Relaxed structures from a DFT study of gaseous CF3CH=CHF; name: (E)-1,3,3,3-tetrafluoropropene

They can include metastable forms and fragments. An ion may have rearranged or come apart. Learned potentials proposed many of the starting structures.

The neutral form of the molecule with SMILES F/C=C/C(F)(F)F (3 C, 4 F and 2 H atoms, singlet), relaxed in ωB97X-D3(BJ):
9
pbc="F F F"
F 2.554 0.254 0.249
C 1.303 -0.205 0.329
C 0.298 0.447 -0.222
C -1.103 -0.063 -0.135
F -1.623 -0.272 -1.36
F -1.908 0.823 0.48
F -1.193 -1.223 0.541
H 1.229 -1.136 0.878
H 0.443 1.376 -0.759

The cation of the molecule with SMILES F/C=C/C(F)(F)F (3 C, 4 F and 2 H atoms, charge +1, doublet), relaxed in ωB97X-D3(BJ):
9
pbc="F F F"
F 2.482 -0.497 -0.16
C 1.269 -0.584 0.195
C 0.342 0.333 -0.339
C -1.136 0.269 0.039
F -1.813 -0.034 -1.059
F -1.499 1.454 0.499
F -1.339 -0.661 0.967
H 1.027 -1.379 0.902
H 0.667 1.099 -1.043

The anion of the molecule with SMILES F/C=C/C(F)(F)F (3 C, 4 F and 2 H atoms, charge -1, doublet), relaxed in ωB97X-D3(BJ):
9
pbc="F F F"
F 2.591 0.122 -0.524
C 1.358 -0.458 -0.104
C 0.333 0.45 0.241
C -1.049 0.096 0.081
F -1.365 -0.51 -1.111
F -1.602 -0.821 1.015
F -1.905 1.167 0.207
H 1.127 -1.294 -0.762
H 0.512 1.249 0.956

The neutral form of the molecule with SMILES F/C=C/[C](F)F (3 C, 3 F and 2 H atoms, doublet), relaxed in ωB97X-D3(BJ):
8
pbc="F F F"
F 2.4 0.074 -0.171
C 1.141 -0.385 -0.248
C 0.109 0.435 0.165
C -1.204 0.078 0.131
F -2.198 0.853 0.523
F -1.644 -1.091 -0.302
H 1.057 -1.389 -0.641
H 0.339 1.424 0.542

The cation of the molecule with SMILES F/C=C/[C](F)F (3 C, 3 F and 2 H atoms, charge +1, singlet), relaxed in ωB97X-D3(BJ):
8
pbc="F F F"
F 2.315 -0.339 -0.168
C 1.051 -0.503 -0.262
C 0.198 0.444 0.232
C -1.166 0.226 0.116
F -2.018 1.052 0.549
F -1.681 -0.803 -0.425
H 0.751 -1.429 -0.752
H 0.549 1.351 0.71

The anion of the molecule with SMILES F/C=C/[C](F)F (3 C, 3 F and 2 H atoms, charge -1, singlet), relaxed in ωB97X-D3(BJ):
8
pbc="F F F"
F 2.391 0.134 -0.316
C 1.079 -0.325 -0.288
C 0.112 0.387 0.278
C -1.256 -0.076 0.573
F -2.14 0.969 0.124
F -1.546 -1.135 -0.349
H 1.001 -1.322 -0.698
H 0.359 1.369 0.676
